Relaxed structures from a DFT study of interstitial O in a stack of amorphous SiO2 between TaN(001) electrodes with 4.0 more O per nm²

They can include metastable forms and reference structures, such as a clean host or a free molecule. Learned potentials proposed many of the starting structures, and made any amorphous part.

A periodic cell (N65O104Si47Ta65), relaxed in r2SCAN:
281
Lattice="11.2093 0 0 0 11.2093 0 0.1542 0.5646 28.8184" pbc="T T T"
N 11.189 0.689 0.031
Ta 10.718 2.864 0.038
Ta 9.862 7.265 0.049
N 0.845 7.555 0.045
N 6.84 11.098 0.037
N 8.545 2.334 0.09
N 1.656 3.199 0.063
N 5.96 4.139 0.099
N 3.305 5.905 0.12
N 7.649 6.776 0.137
Ta 7.13 8.894 0.117
Ta 9.06 0.2 0.247
Ta 2.164 0.971 0.209
N 10.221 5.024 0.155
N 8.116 4.666 1.655
Ta 5.086 8.547 2.011
N 6.35 1.985 2.141
N 3.974 3.856 2.135
N 1.06 5.265 2.085
Ta 9.476 9.465 2.146
Ta 2.544 10.225 2.08
Ta 10.969 0.581 2.236
Ta 4.094 1.659 2.194
N 10.744 2.839 2.192
Ta 1.813 3.237 2.235
N 5.448 6.341 2.162
N 9.835 7.244 2.206
N 2.945 8.05 2.2
N 7.346 8.782 2.242
Ta 6.742 10.891 2.23
N 8.775 0.428 2.335
Ta 8.485 2.623 2.326
Ta 6.132 4.209 2.331
Ta 10.112 4.995 2.319
Ta 3.176 5.886 2.273
Ta 0.863 7.457 2.281
N 0.46 9.677 2.288
N 4.628 10.727 2.311
N 1.918 1.081 2.354
Ta 7.683 6.626 2.358
Ta 6.365 2.158 4.327
Ta 10.492 2.953 4.298
Ta 3.692 3.614 4.323
Ta 1.223 5.555 4.297
Ta 5.614 6.313 4.331
Ta 9.721 7.023 4.311
N 4.93 8.375 4.253
N 11.176 0.891 4.377
N 4.315 1.456 4.371
N 1.474 3.38 4.448
N 9.308 9.175 4.356
N 2.501 10.21 4.364
N 6.846 11.174 4.368
Ta 9.065 0.155 4.517
N 8.466 2.343 4.537
Ta 8.072 4.606 4.509
N 3.443 5.811 4.452
N 0.595 7.691 4.472
Ta 7.096 8.923 4.452
Ta 0.231 9.847 4.517
Ta 2.133 1.272 4.573
N 5.833 4.224 4.579
Ta 2.809 7.951 4.579
Ta 4.714 10.521 4.555
N 10.294 5.021 4.671
N 7.653 6.785 4.7
N 6.466 1.909 6.535
Ta 5.167 8.602 6.503
N 8.892 0.373 6.625
Ta 11.133 0.553 6.553
Ta 4.282 1.724 6.593
N 10.683 2.735 6.613
N 3.645 3.835 6.612
N 1.089 5.41 6.644
Ta 3.189 6.036 6.611
Ta 0.883 7.517 6.629
Ta 9.28 9.399 6.566
Ta 2.231 10.264 6.574
Ta 6.699 10.978 6.557
N 2.073 1.19 6.726
Ta 1.536 3.296 6.683
N 7.928 4.617 6.725
N 5.434 6.346 6.727
N 9.804 7.148 6.694
N 3.005 8.235 6.704
N 7.269 8.825 6.698
N 4.46 10.714 6.684
Ta 8.574 2.605 6.753
Ta 5.81 4.019 6.796
N 0.175 9.562 6.783
Ta 10.146 4.9 6.88
Ta 7.632 6.698 6.969
N 11.024 0.656 8.737
N 4.088 1.622 8.714
N 5.043 8.545 8.691
N 2.394 10.249 8.718
N 6.724 11.074 8.725
Ta 8.846 0.22 8.794
Ta 6.189 2.196 8.84
N 3.227 5.931 8.784
Ta 9.649 7.109 8.806
N 0.671 7.488 8.844
Ta 2.743 8.074 8.82
N 9.337 9.285 8.772
Ta 4.695 10.618 8.797
Ta 1.936 1.139 8.9
N 8.422 2.39 8.876
Ta 10.666 2.958 8.917
N 1.568 3.411 8.903
Ta 3.666 3.79 8.93
N 5.774 4.337 8.973
Ta 5.539 6.431 9.031
Ta 7.205 8.797 8.954
Ta 0.303 9.764 8.97
Ta 7.898 4.54 9.146
N 10.285 5.083 9.133
N 7.616 6.683 9.294
Ta 1.189 5.468 9.452
O 8.775 11.301 10.644
O 3.073 8.341 10.685
O 4.416 10.762 10.677
O 2.209 0.998 10.767
O 3.8 3.624 10.78
O 7.032 9.03 10.84
O 10.92 2.488 10.886
O 5.108 6.746 10.901
O 0.169 9.658 10.869
O 7.694 4.153 11.031
O 1.478 5.637 11.27
Si 5.114 2.787 11.461
Si 3.434 0.401 11.658
Si 4.169 7.785 11.747
O 9.502 8.029 11.72
O 9.855 4.415 12.139
Si 8.572 0.27 12.221
Si 10.535 9.248 12.186
O 4.311 1.582 12.292
Si 10.212 2.815 12.277
Si 6.608 9.397 12.355
O 8.867 1.831 12.462
Si 8.279 4.599 12.509
O 7.71 6.106 12.54
O 5.07 8.902 12.533
O 7.075 10.95 12.629
O 5.485 3.836 12.731
Si 2.148 5.854 12.79
O 3.214 7.062 12.83
O 9.718 10.489 12.838
O 2.764 10.642 12.773
Si 8.548 7.4 12.933
O 2.959 4.555 13.222
O 7.512 8.533 13.4
O 0.231 8.604 13.365
O 10.715 2.754 13.84
O 0.94 6.12 13.816
Si 4.421 4.301 13.88
O 8.32 3.962 14.055
O 9.586 6.91 14.054
Si 11.145 7.279 14.284
Si 2.477 10.71 14.335
O 4.976 5.563 14.777
O 1.052 11.441 14.805
O 4.115 3.135 14.947
Si 9.511 3.137 14.896
O 3.721 11.404 15.121
O 2.086 9.371 15.254
O 8.873 1.8 15.586
O 6.338 2.1 15.778
O 11.188 7.453 15.881
Si 1.06 10.398 16.093
O 10.153 3.95 16.164
Si 4.985 2.816 16.256
Si 5.042 5.68 16.415
Si 7.619 1.526 16.557
O 8.664 8.095 16.737
O 10.865 9.844 16.663
O 6.184 6.786 16.809
O 7.322 11.156 16.808
Si 3.627 11.527 16.751
Si 10.275 8.314 16.91
O 5.417 4.2 16.996
O 3.53 5.93 17.005
O 4.092 1.821 17.168
O 2.085 11.121 17.177
O 4.702 10.521 17.405
Si 10.968 3.659 17.544
O 1.184 4.472 17.46
Si 7.31 7.686 17.594
O 11.109 2.018 17.75
Si 6.244 10.568 17.891
O 7.732 2.245 18.034
Si 2.421 5.372 18.067
O 6.641 9.039 18.154
O 10.641 7.849 18.391
O 1.818 6.707 18.766
O 10.156 4.191 18.858
O 7.79 6.875 18.901
Si 0.655 1.309 19.021
O 2.11 1.974 18.956
O 3.187 4.403 19.14
O 6.333 11.567 19.173
O 0.696 10.923 19.35
Si 7.317 1.631 19.487
Si 0.498 7.317 19.48
Si 2.875 3.01 19.906
O 8.677 1.088 20.183
O 4.162 2.137 20.313
Si 10.05 4.876 20.33
O 11.033 6.144 20.329
O 11.179 1.844 20.381
O 0.824 8.553 20.445
O 6.562 2.652 20.534
Si 8.006 6.791 20.492
O 8.52 5.28 20.703
Si 0.611 10.114 20.772
O 7.813 10.065 21.06
O 1.932 3.36 21.194
O 9.081 7.819 21.236
O 6.762 7.507 21.346
O 10.385 10.527 21.431
Si 8.922 11.217 21.358
Si 5.288 2.103 21.452
Si 0.439 2.827 21.545
O 10.545 3.986 21.578
O 1.82 10.394 21.839
Si 7.821 8.676 21.874
O 6.042 0.864 22.202
O 4.353 2.592 22.74
O 8.586 0.692 22.809
O 0.396 1.995 22.911
Si 7.122 1.008 23.419
O 7.782 9.167 23.407
Si 2.349 10.217 23.366
O 3.585 11.284 23.553
O 2.871 8.753 23.873
Si 3.782 1.65 23.97
O 7.135 2.483 24.124
O 1.055 10.465 24.295
Si 0.799 2.224 24.445
O 2.36 1.939 24.65
O 6.608 11.218 24.567
O 0.784 3.804 24.752
O 8.573 7.489 24.912
Si 8.427 9.092 24.898
O 3.965 6.58 24.978
O 5.147 8.999 25.03
O 9.73 10.045 25
O 5.76 4.545 25.061
Si 3.745 8.193 25.129
O 4.794 2.006 25.174
O 10.428 5.703 25.184
O 11.057 1.24 25.34
Si 6.093 2.966 25.287
Si 11.129 10.805 25.371
Si 5.984 10.219 25.662
Si 0.241 4.718 25.936
Si 4.822 5.561 25.921
Si 9.326 6.563 25.957
O 7.414 9.507 26.177
O 3.105 8.472 26.626
O 8.367 5.507 26.725
O 6.658 2.713 26.8
O 1.223 5.657 26.844
O 5.161 10.988 26.79
O 3.968 4.566 26.895
O 5.664 6.566 26.892
O 0.354 10.352 26.85
O 10.766 3.652 26.963
O 10.008 7.611 26.978
Ta 8.206 4.891 28.514
Ta 3.156 8.649 28.538
N 5.261 8.909 28.553
N 2.645 10.67 28.637
Ta 6.475 2.55 28.707
Ta 1.33 5.971 28.74
N 9.444 9.891 28.748
Ta 4.862 11.029 28.748
N 4.405 2.062 28.768
Ta 3.898 4.25 28.807
Ta 5.749 6.892 28.778
Ta 0.432 10.252 28.77
